Relaxed structures from a DFT study of the N vacancy at the coherent twin boundary on (111) in BN (F-43m)

They can include metastable forms and reference structures, such as a clean host or a free molecule. Learned potentials proposed many of the starting structures, and made any amorphous part.

A guest at one site (B192N191, charge +1), relaxed in r2SCAN:
383
Lattice="7.6573 -4.4209 0 0 8.8419 0 0 0 33.382" pbc="T T T"
N 3.828 -2.211 1.544
N 6.381 -2.211 1.544
N 0 0 1.543
N 2.552 0 1.544
N 5.105 0 1.544
N 1.276 2.21 1.544
N 3.828 2.21 1.544
N 6.381 2.21 1.544
N 0 4.421 1.544
N 2.552 4.421 1.544
N 5.104 4.421 1.544
N 1.276 6.631 1.544
B 5.104 -2.947 2.058
B 1.276 -0.737 2.058
B 3.828 -0.737 2.058
B 6.381 -0.737 2.058
B 0 1.474 2.058
B 2.552 1.474 2.058
B 5.105 1.473 2.058
B 1.276 3.684 2.058
B 3.828 3.684 2.058
B 6.381 3.684 2.058
B 0 5.894 2.058
B 2.552 5.894 2.058
N 5.104 -2.947 3.63
N 1.276 -0.737 3.63
N 3.828 -0.737 3.631
N 6.381 -0.737 3.631
N 0 1.474 3.63
N 2.552 1.474 3.63
N 5.105 1.473 3.631
N 1.276 3.684 3.631
N 3.828 3.684 3.631
N 6.381 3.684 3.63
N 0 5.894 3.63
N 2.552 5.894 3.631
B 6.38 -3.684 4.142
B 2.552 -1.474 4.143
B 5.105 -1.474 4.144
B 1.276 0.737 4.142
B 3.828 0.737 4.144
B 6.381 0.737 4.144
B 0 2.947 4.143
B 2.552 2.947 4.144
B 5.104 2.947 4.143
B 1.276 5.157 4.144
B 3.828 5.158 4.144
B 0 7.368 4.142
N 6.381 -3.684 5.716
N 2.552 -1.474 5.718
N 5.105 -1.474 5.718
N 1.276 0.737 5.716
N 3.828 0.737 5.718
N 6.381 0.737 5.718
N 0 2.947 5.718
N 2.552 2.947 5.718
N 5.104 2.947 5.718
N 1.276 5.158 5.718
N 3.828 5.157 5.718
N 0 7.368 5.716
B 3.829 -2.211 6.23
B 6.381 -2.21 6.228
B 0 0 6.222
B 2.552 0 6.228
B 5.105 0 6.231
B 1.276 2.211 6.228
B 3.828 2.21 6.23
B 6.38 2.21 6.228
B 0 4.421 6.23
B 2.552 4.421 6.231
B 5.104 4.421 6.228
B 1.276 6.631 6.228
N 3.829 -2.211 7.806
N 6.382 -2.212 7.806
N 0 0 7.799
N 2.551 -0.001 7.806
N 5.105 0 7.806
N 1.275 2.209 7.806
N 3.828 2.21 7.806
N 6.381 2.212 7.806
N 0 4.421 7.806
N 2.552 4.421 7.806
N 5.106 4.42 7.806
N 1.276 6.633 7.806
B 5.104 -2.947 8.322
B 1.277 -0.737 8.307
B 3.828 -0.737 8.323
B 6.381 -0.737 8.323
B 0 1.474 8.307
B 2.553 1.474 8.322
B 5.105 1.474 8.323
B 1.276 3.684 8.323
B 3.828 3.684 8.323
B 6.38 3.684 8.307
B 0 5.893 8.322
B 2.552 5.895 8.323
N 5.103 -2.947 9.909
N 1.266 -0.731 9.923
N 3.824 -0.735 9.91
N 6.381 -0.742 9.91
N 0 1.462 9.923
N 2.553 1.474 9.909
N 5.109 1.476 9.91
N 1.276 3.679 9.91
N 3.833 3.686 9.91
N 6.39 3.69 9.923
N 0 5.893 9.909
N 2.548 5.897 9.91
B 0 0 10.332
B 3.824 -2.208 10.427
B 6.376 -2.214 10.426
B 2.551 0.006 10.426
B 5.105 0 10.426
B 1.281 2.207 10.426
B 3.833 2.213 10.427
B 6.387 2.208 10.426
B 0 4.416 10.427
B 2.552 4.421 10.426
B 5.105 4.427 10.426
B 1.27 6.629 10.426
N 3.823 -2.208 11.994
N 6.388 -2.226 11.993
N 2.535 0.001 11.993
N 5.105 0 11.993
N 1.269 2.195 11.993
N 3.834 2.213 11.994
N 6.39 2.224 11.993
N 0 4.415 11.994
N 2.552 4.421 11.993
N 5.122 4.422 11.993
N 1.266 6.645 11.993
B 6.304 -3.64 12.546
B 2.548 -1.472 12.522
B 5.093 -1.47 12.521
B 3.838 0.744 12.521
B 6.383 0.725 12.521
B 1.352 0.781 12.546
B 0 2.942 12.522
B 5.109 2.949 12.522
B 2.563 2.951 12.521
B 1.274 5.146 12.521
B 3.819 5.165 12.521
B 0 7.28 12.546
N 6.39 -3.69 14.059
N 2.551 -1.473 14.074
N 5.104 -1.474 14.074
N 1.267 0.731 14.059
N 3.829 0.738 14.074
N 6.382 0.736 14.074
N 0 2.945 14.074
N 2.553 2.947 14.074
N 5.106 2.948 14.074
N 1.275 5.157 14.074
N 3.828 5.159 14.074
N 0 7.379 14.059
B 5.094 -2.942 14.605
B 1.279 -0.739 14.598
B 3.827 -0.736 14.604
B 6.381 -0.738 14.604
B 0 1.477 14.598
B 2.562 1.479 14.605
B 5.106 1.474 14.604
B 1.276 3.683 14.604
B 3.83 3.685 14.604
B 6.377 3.682 14.598
B 0 5.883 14.605
B 2.551 5.895 14.604
N 1.275 -0.736 16.149
N 0 1.472 16.149
N 6.382 3.685 16.149
N 5.106 -2.948 16.152
N 3.828 -0.737 16.154
N 6.381 -0.737 16.154
N 2.551 1.473 16.152
N 5.105 1.474 16.154
N 1.276 3.684 16.154
N 3.829 3.684 16.154
N 0 5.896 16.152
N 2.552 5.895 16.154
B 3.827 -2.21 16.684
B 6.381 -2.211 16.682
B 0 0 16.68
B 2.552 -0.001 16.682
B 5.105 0 16.684
B 1.275 2.21 16.682
B 3.829 2.211 16.684
B 6.38 2.211 16.682
B 0 4.42 16.684
B 2.552 4.421 16.684
B 5.105 4.42 16.682
B 1.276 6.632 16.682
N 3.829 -2.211 18.235
N 6.381 -2.211 18.234
N 0 0 18.233
N 2.552 0 18.234
N 5.105 0 18.235
N 1.276 2.21 18.234
N 3.828 2.21 18.235
N 6.381 2.211 18.234
N 0 4.421 18.235
N 2.552 4.421 18.235
N 5.105 4.421 18.234
N 1.276 6.632 18.234
B 6.381 -3.685 18.763
B 2.552 -1.474 18.763
B 5.105 -1.474 18.763
B 1.276 0.736 18.763
B 3.828 0.736 18.763
B 6.381 0.737 18.763
B 0 2.947 18.763
B 2.552 2.947 18.763
B 5.105 2.947 18.763
B 1.276 5.158 18.763
B 3.829 5.157 18.763
B 0 7.368 18.763
N 6.381 -3.684 20.317
N 2.552 -1.474 20.317
N 5.105 -1.474 20.317
N 1.276 0.736 20.317
N 3.828 0.736 20.317
N 6.381 0.737 20.317
N 0 2.947 20.317
N 2.552 2.947 20.317
N 5.105 2.947 20.317
N 1.276 5.158 20.317
N 3.829 5.157 20.317
N 0 7.368 20.317
B 5.105 -2.948 20.844
B 1.276 -0.737 20.844
B 3.828 -0.737 20.844
B 6.381 -0.737 20.844
B 0 1.473 20.844
B 2.552 1.473 20.844
B 5.104 1.473 20.844
B 1.276 3.684 20.844
B 3.828 3.684 20.844
B 6.381 3.684 20.844
B 0 5.894 20.844
B 2.552 5.894 20.844
N 5.105 -2.948 22.4
N 1.276 -0.737 22.4
N 3.828 -0.737 22.4
N 6.381 -0.737 22.4
N 0 1.473 22.4
N 2.552 1.473 22.4
N 5.105 1.473 22.4
N 1.276 3.684 22.4
N 3.828 3.684 22.4
N 6.381 3.684 22.4
N 0 5.894 22.4
N 2.552 5.894 22.4
B 3.828 -2.211 22.925
B 6.381 -2.211 22.925
B 0 0 22.925
B 2.552 0 22.925
B 5.105 0 22.925
B 1.276 2.21 22.925
B 3.828 2.21 22.925
B 6.381 2.21 22.925
B 0 4.421 22.925
B 2.552 4.421 22.925
B 5.105 4.421 22.925
B 1.276 6.631 22.925
N 3.828 -2.211 24.482
N 6.381 -2.211 24.482
N 0 0 24.482
N 2.552 0 24.482
N 5.105 0 24.482
N 1.276 2.21 24.482
N 3.828 2.21 24.482
N 6.381 2.21 24.482
N 0 4.421 24.482
N 2.552 4.421 24.482
N 5.105 4.421 24.482
N 1.276 6.631 24.482
B 6.381 -3.684 25.01
B 2.552 -1.474 25.01
B 5.105 -1.474 25.01
B 1.276 0.737 25.01
B 3.828 0.737 25.01
B 6.381 0.737 25.01
B 0 2.947 25.01
B 2.552 2.947 25.01
B 5.105 2.947 25.01
B 1.276 5.157 25.01
B 3.828 5.157 25.01
B 0 7.368 25.01
N 6.381 -3.684 26.583
N 2.552 -1.474 26.583
N 5.105 -1.474 26.583
N 1.276 0.737 26.583
N 3.828 0.737 26.583
N 6.381 0.737 26.583
N 0 2.947 26.583
N 2.552 2.947 26.583
N 5.105 2.947 26.583
N 1.276 5.157 26.583
N 3.828 5.157 26.583
N 0 7.368 26.583
B 3.828 -2.211 27.107
B 6.381 -2.211 27.107
B 0 0 27.107
B 2.552 0 27.107
B 5.105 0 27.107
B 1.276 2.21 27.107
B 3.828 2.21 27.107
B 6.381 2.21 27.107
B 0 4.421 27.107
B 2.552 4.421 27.107
B 5.105 4.421 27.107
B 1.276 6.631 27.107
N 3.828 -2.211 28.669
N 6.381 -2.211 28.669
N 0 0 28.669
N 2.552 0 28.669
N 5.105 0 28.669
N 1.276 2.21 28.669
N 3.828 2.21 28.669
N 6.381 2.21 28.669
N 0 4.421 28.669
N 2.552 4.421 28.669
N 5.105 4.421 28.669
N 1.276 6.631 28.669
B 5.105 -2.948 29.189
B 1.276 -0.737 29.189
B 3.828 -0.737 29.189
B 6.381 -0.737 29.189
B 0 1.473 29.189
B 2.552 1.473 29.189
B 5.105 1.473 29.189
B 1.276 3.684 29.189
B 3.828 3.684 29.189
B 6.381 3.684 29.189
B 0 5.894 29.189
B 2.552 5.894 29.189
N 5.105 -2.948 30.754
N 1.276 -0.737 30.754
N 3.828 -0.737 30.754
N 6.381 -0.737 30.754
N 0 1.473 30.754
N 2.552 1.473 30.754
N 5.105 1.473 30.754
N 1.276 3.684 30.754
N 3.828 3.684 30.754
N 6.381 3.684 30.754
N 0 5.894 30.754
N 2.552 5.894 30.754
B 6.381 -3.684 31.272
B 2.552 -1.474 31.272
B 5.105 -1.474 31.272
B 1.276 0.737 31.272
B 3.828 0.737 31.272
B 6.381 0.737 31.272
B 0 2.947 31.272
B 2.552 2.947 31.272
B 5.105 2.947 31.272
B 1.276 5.158 31.272
B 3.828 5.158 31.272
B 0 7.368 31.272
N 6.381 -3.684 32.839
N 2.552 -1.474 32.839
N 5.105 -1.474 32.839
N 1.276 0.737 32.839
N 3.828 0.737 32.839
N 6.381 0.737 32.839
N 0 2.947 32.839
N 2.552 2.947 32.839
N 5.105 2.947 32.839
N 1.276 5.158 32.839
N 3.828 5.158 32.839
N 0 7.368 32.839
B 3.828 -2.211 33.356
B 6.381 -2.211 33.356
B 0 0 33.356
B 2.552 0 33.356
B 5.105 0 33.356
B 1.276 2.21 33.356
B 3.828 2.21 33.356
B 6.381 2.21 33.356
B 0 4.421 33.356
B 2.552 4.421 33.356
B 5.105 4.421 33.356
B 1.276 6.631 33.356

A guest at one site (B192N191, charge +1), relaxed in r2SCAN:
383
Lattice="7.6573 -4.4209 0 0 8.8419 0 0 0 33.382" pbc="T T T"
N 3.831 -2.211 1.553
N 6.384 -2.212 1.555
N 0.001 0 1.552
N 2.553 0 1.552
N 5.106 -0.001 1.553
N 1.277 2.21 1.552
N 3.827 2.209 1.555
N 6.38 2.21 1.553
N 0.001 4.422 1.553
N 2.552 4.422 1.553
N 5.104 4.42 1.553
N 1.277 6.634 1.555
B 1.277 -0.737 2.051
B 3.832 -0.739 2.065
B 6.384 -0.737 2.067
B 0.001 1.473 2.051
B 2.552 1.473 2.051
B 5.105 1.471 2.067
B 7.656 1.475 2.067
B 1.277 3.688 2.065
B 3.827 3.684 2.067
B 6.378 3.682 2.065
B 2.554 5.896 2.067
B 5.106 5.892 2.067
N 5.11 -2.95 3.641
N 3.831 -0.738 3.639
N 6.386 -0.74 3.641
N 5.101 1.471 3.641
N 1.277 3.685 3.639
N 3.825 3.681 3.641
N 6.38 3.683 3.639
N 0.001 5.9 3.641
N 2.553 5.9 3.641
N 1.277 -0.726 3.653
N 0.01 1.468 3.653
N 2.543 1.468 3.653
B 1.277 0.737 4.052
B 2.558 -1.47 4.154
B 5.11 -1.476 4.155
B 3.829 0.73 4.154
B 6.382 0.737 4.155
B 0.007 2.95 4.154
B 2.547 2.95 4.154
B 5.101 2.944 4.155
B 7.652 2.951 4.154
B 1.277 5.163 4.155
B 3.829 5.158 4.155
B 6.382 5.151 4.154
N 6.399 -3.686 5.722
N 2.545 -1.458 5.722
N 5.111 -1.477 5.723
N 3.812 0.735 5.722
N 6.382 0.737 5.723
N 0.011 2.933 5.722
N 2.543 2.933 5.722
N 5.1 2.944 5.723
N 1.277 5.164 5.723
N 3.829 5.158 5.723
N 0.008 7.384 5.722
B 3.84 -2.215 6.25
B 6.386 -2.213 6.251
B 2.628 -0.044 6.276
B 5.114 -0.008 6.25
B 3.825 2.208 6.251
B 6.37 2.206 6.25
B 1.277 2.297 6.276
B 0.003 4.432 6.25
B 2.551 4.432 6.25
B 5.096 4.413 6.25
B 7.583 4.377 6.276
B 1.277 6.636 6.251
N 3.83 -2.21 7.803
N 6.383 -2.212 7.802
N 0.009 0.005 7.788
N 2.544 0.005 7.788
N 5.105 -0.001 7.803
N 1.277 2.2 7.788
N 3.828 2.209 7.802
N 6.381 2.211 7.803
N 0.001 4.421 7.803
N 2.552 4.421 7.803
N 5.105 4.42 7.803
N 1.277 6.633 7.802
B 5.107 -2.948 8.337
B 7.654 -2.946 8.332
B 3.839 -0.743 8.339
B 6.383 -0.738 8.337
B 2.556 1.475 8.332
B 5.104 1.472 8.337
B 1.277 3.696 8.339
B 3.828 3.683 8.337
B 6.371 3.678 8.339
B 0 5.896 8.337
B 2.553 5.896 8.337
B 1.277 8.101 8.332
N 5.105 -2.948 9.9
N 1.277 -0.736 9.894
N 3.829 -0.737 9.897
N 6.382 -0.737 9.9
N 0.001 1.473 9.894
N 2.552 1.473 9.894
N 5.105 1.473 9.9
N 1.277 3.683 9.897
N 3.829 3.684 9.9
N 6.382 3.684 9.897
N 0.001 5.894 9.9
N 2.553 5.894 9.9
B 6.381 -2.211 10.431
B 0.001 0 10.429
B 2.552 0 10.429
B 5.106 0 10.432
B 1.277 2.209 10.429
B 3.829 2.21 10.431
B 6.382 2.209 10.432
B 0 4.421 10.432
B 2.554 4.421 10.432
B 5.105 4.421 10.432
B 1.277 6.631 10.431
B 3.829 6.63 10.432
N 3.829 -2.21 11.982
N 6.382 -2.211 11.982
N 0.001 0 11.981
N 2.553 0 11.981
N 5.105 0 11.982
N 1.277 2.21 11.981
N 3.829 2.21 11.982
N 6.382 2.21 11.982
N 0.001 4.421 11.982
N 2.553 4.421 11.982
N 5.106 4.421 11.982
N 1.277 6.632 11.982
B 6.382 -3.684 12.511
B 2.553 -1.474 12.511
B 5.106 -1.474 12.511
B 1.277 0.737 12.51
B 3.829 0.737 12.511
B 6.382 0.737 12.511
B 0.001 2.947 12.511
B 2.553 2.947 12.511
B 5.105 2.947 12.511
B 1.277 5.158 12.511
B 3.829 5.158 12.511
B 0.001 7.368 12.511
N 6.382 -3.684 14.064
N 2.553 -1.474 14.064
N 5.106 -1.474 14.065
N 1.277 0.737 14.064
N 3.829 0.736 14.064
N 6.382 0.737 14.065
N 0.001 2.947 14.064
N 2.553 2.947 14.064
N 5.105 2.947 14.065
N 1.277 5.158 14.065
N 3.829 5.158 14.065
N 0 7.368 14.064
B 5.105 -2.948 14.592
B 1.277 -0.737 14.591
B 3.829 -0.737 14.592
B 6.382 -0.737 14.592
B 0.001 1.473 14.591
B 2.553 1.473 14.591
B 5.105 1.473 14.592
B 1.277 3.684 14.592
B 3.829 3.684 14.592
B 6.382 3.684 14.592
B 0.001 5.895 14.592
B 2.553 5.895 14.592
N 5.105 -2.948 16.147
N 1.277 -0.737 16.147
N 3.829 -0.737 16.147
N 6.382 -0.737 16.147
N 0.001 1.473 16.147
N 2.553 1.473 16.147
N 5.105 1.473 16.147
N 1.277 3.684 16.147
N 3.829 3.684 16.147
N 6.382 3.684 16.147
N 0 5.894 16.147
N 2.553 5.894 16.147
B 3.829 -2.211 16.673
B 6.382 -2.211 16.673
B 0.001 0 16.673
B 2.553 0 16.673
B 5.105 0 16.673
B 1.277 2.21 16.673
B 3.829 2.21 16.673
B 6.382 2.21 16.673
B 0.001 4.421 16.673
B 2.553 4.421 16.673
B 5.105 4.421 16.673
B 1.277 6.631 16.673
N 3.829 -2.211 18.231
N 6.382 -2.211 18.231
N 0 0 18.231
N 2.553 0 18.231
N 5.105 0 18.231
N 1.277 2.21 18.231
N 3.829 2.21 18.231
N 6.382 2.21 18.231
N 0.001 4.421 18.231
N 2.553 4.421 18.231
N 5.105 4.421 18.231
N 1.277 6.631 18.231
B 6.382 -3.684 18.754
B 2.553 -1.474 18.754
B 5.105 -1.474 18.754
B 1.277 0.737 18.754
B 3.829 0.737 18.754
B 6.382 0.737 18.754
B 0.001 2.947 18.754
B 2.553 2.947 18.754
B 5.105 2.947 18.754
B 1.277 5.158 18.754
B 3.829 5.158 18.754
B 0 7.368 18.754
N 6.382 -3.684 20.314
N 2.553 -1.474 20.314
N 5.105 -1.474 20.314
N 1.277 0.737 20.314
N 3.829 0.737 20.314
N 6.382 0.737 20.314
N 0.001 2.947 20.314
N 2.553 2.947 20.314
N 5.105 2.947 20.314
N 1.277 5.158 20.314
N 3.829 5.158 20.314
N 0 7.368 20.314
B 5.105 -2.948 20.836
B 1.277 -0.737 20.836
B 3.829 -0.737 20.836
B 6.382 -0.737 20.836
B 0 1.473 20.836
B 2.553 1.473 20.836
B 5.105 1.473 20.836
B 1.277 3.684 20.836
B 3.829 3.684 20.836
B 6.382 3.684 20.836
B 0 5.894 20.836
B 2.553 5.894 20.836
N 5.105 -2.948 22.399
N 1.277 -0.737 22.399
N 3.829 -0.737 22.399
N 6.382 -0.737 22.399
N 0 1.473 22.399
N 2.553 1.473 22.399
N 5.105 1.473 22.399
N 1.277 3.684 22.399
N 3.829 3.684 22.399
N 6.382 3.684 22.399
N 0 5.894 22.399
N 2.553 5.894 22.399
B 3.829 -2.211 22.919
B 6.382 -2.211 22.919
B 0 0 22.919
B 2.553 0 22.919
B 5.105 0 22.919
B 1.277 2.21 22.919
B 3.829 2.21 22.919
B 6.382 2.21 22.919
B 0 4.421 22.919
B 2.553 4.421 22.919
B 5.105 4.421 22.919
B 1.277 6.631 22.919
N 3.829 -2.211 24.483
N 6.382 -2.211 24.483
N 0 0 24.483
N 2.553 0 24.483
N 5.105 0 24.483
N 1.277 2.21 24.483
N 3.829 2.21 24.483
N 6.382 2.21 24.483
N 0 4.421 24.483
N 2.553 4.421 24.483
N 5.105 4.421 24.483
N 1.277 6.631 24.483
B 6.382 -3.684 25.006
B 2.553 -1.474 25.006
B 5.105 -1.474 25.006
B 1.277 0.737 25.006
B 3.829 0.737 25.006
B 6.382 0.737 25.006
B 0 2.947 25.006
B 2.553 2.947 25.006
B 5.105 2.947 25.006
B 1.277 5.157 25.006
B 3.829 5.158 25.006
B 0 7.368 25.006
N 6.382 -3.684 26.585
N 2.553 -1.474 26.585
N 5.105 -1.474 26.585
N 1.277 0.737 26.585
N 3.829 0.737 26.585
N 6.382 0.737 26.585
N 0 2.947 26.585
N 2.553 2.947 26.585
N 5.105 2.947 26.585
N 1.277 5.157 26.585
N 3.829 5.158 26.585
N 0 7.368 26.585
B 3.829 -2.211 27.104
B 6.382 -2.211 27.104
B 0 0 27.104
B 2.553 0 27.104
B 5.105 0 27.104
B 1.277 2.21 27.104
B 3.829 2.21 27.104
B 6.382 2.21 27.104
B 0 4.421 27.104
B 2.553 4.421 27.104
B 5.105 4.421 27.104
B 1.277 6.631 27.104
N 3.829 -2.211 28.673
N 6.382 -2.211 28.673
N 0 0 28.673
N 2.553 0 28.673
N 5.105 0 28.673
N 1.277 2.21 28.673
N 3.829 2.21 28.673
N 6.382 2.21 28.673
N 0 4.421 28.673
N 2.553 4.421 28.673
N 5.105 4.421 28.673
N 1.277 6.631 28.673
B 5.105 -2.948 29.188
B 1.277 -0.737 29.188
B 3.829 -0.737 29.188
B 6.382 -0.737 29.188
B 0 1.473 29.188
B 2.553 1.473 29.188
B 5.105 1.473 29.188
B 1.277 3.684 29.188
B 3.829 3.684 29.188
B 6.381 3.684 29.188
B 0 5.894 29.188
B 2.553 5.894 29.188
N 5.105 -2.948 30.76
N 1.277 -0.737 30.759
N 3.829 -0.737 30.76
N 6.382 -0.737 30.76
N 0 1.473 30.759
N 2.553 1.473 30.759
N 5.105 1.473 30.76
N 1.277 3.684 30.76
N 3.829 3.684 30.76
N 6.381 3.684 30.76
N 0 5.894 30.76
N 2.553 5.894 30.76
B 6.381 -3.684 31.272
B 2.553 -1.474 31.272
B 5.106 -1.474 31.273
B 1.277 0.737 31.271
B 3.829 0.736 31.272
B 6.382 0.737 31.273
B 0 2.947 31.272
B 2.553 2.947 31.272
B 5.105 2.947 31.273
B 1.277 5.158 31.273
B 3.829 5.158 31.273
B 0 7.368 31.272
N 6.381 -3.685 32.847
N 2.553 -1.474 32.847
N 5.106 -1.474 32.848
N 1.277 0.737 32.846
N 3.829 0.736 32.847
N 6.382 0.737 32.847
N 0.001 2.947 32.847
N 2.553 2.947 32.847
N 5.105 2.947 32.848
N 1.277 5.158 32.848
N 3.829 5.158 32.847
N 0 7.368 32.847
B 3.83 -2.211 33.36
B 6.382 -2.211 33.358
B 2.554 -0.001 33.355
B 5.106 -0.001 33.36
B 1.277 2.211 33.355
B 3.829 2.21 33.358
B 6.381 2.21 33.36
B 0 4.422 33.36
B 2.553 4.422 33.36
B 5.104 4.42 33.36
B 1.277 6.632 33.358
B 0 8.841 33.355
